Fr2NiF6 (Fm-3m)

The starting structure is a guess, made by putting other elements into another crystal's structure, with its cell estimated from like compounds, by learned potentials and a fit to DFT's volumes.

We optimised the atoms and lattice with plane-wave HSE06 in VASP, keeping the symmetry. We then ran the hybrid DSH (VASP) on the result. For comparison we relaxed it with r2SCAN (VASP) and the machine-learned potential PET-MAD-S 1.6.

Computing times, on virtual CPUs of a shared Intel Xeon server
Method | k-points | One run
HSE06 (VASP) | 3×3×3 | 6.8 min on 8 CPUs
r2SCAN (VASP) | 5×5×5 | 5.7 min on 1 CPU
DSH (VASP) | 3×3×3 | 6.1 min on 8 CPUs
PET-MAD-S 1.6 | n/a | under 1 s on 1 CPU
One run is the wall time to compute the 9-atom cell from scratch, at fixed geometry with those k-points, plus any analysis of its bands, orbitals and charges, which differs between methods. One run of DSH (VASP) leaves out the run for its permittivity. Semilocal runs correct the energies, forces and stresses of HSE06 (VASP) for a coarse k-mesh, and a single run's time leaves them out.

The DSH k-mesh misses a band edge, which was reached by a step of 0.13 eV along the r2SCAN bands. The properties listed below are for a state with no moment on Ni. DSH is the doubly screened hybrid on PBE, with full exact exchange at short range, a share 1/ε∞ at long range, and a range that follows from the valence electrons' density. By the cell's electronic permittivity in PBEsol, 1/ε∞ is 42.6%. The HSE06 k-mesh is coarse, which can put its gap about 0.05 eV off.

Property | Method and value
Band gap (eV) | HSE06 gives 4.45, r2SCAN gives 2.28, DSH gives 8.10
Formation energy (eV/atom) | HSE06 gives −2.297, r2SCAN gives −2.454
Volume per atom (Å³) | HSE06 gives 21.55, r2SCAN gives 20.71, PET-MAD-S 1.6 gives 20.00
Bulk modulus (GPa) | PET-MAD-S 1.6 gives 30
Harmonic-mean electron mass (m_e) | HSE06 gives 5.009, r2SCAN gives 5.571
Harmonic-mean hole mass (m_e) | HSE06 gives 2.67, r2SCAN gives 2.85

In HSE06 the gap is indirect; the valence edge is mainly F p, Ni d and Fr p. BEEF-vdW in the program VASP disagrees on the harmonic-mean hole mass, giving 3.86 m_e. mBJ in the program VASP has no result, as it failed a test of convergence. The Bethe-Salpeter method HSE06+BSE in the program VASP has no result, as its attraction between an electron and a hole came out nearly as large as the gap, or larger.

At 0 K, PBEsol in the program VASP finds no imaginary vibration at the zone centre.

The crystal is cubic, Fm-3m (No. 225), with a = 9.189 Å. Its sites are F 24e (0, 0, 0.194); Ni 4a (0, 0, 0); Fr 8c (1/4, 1/4, 1/4). Ni has 6 F at 1.78 Å.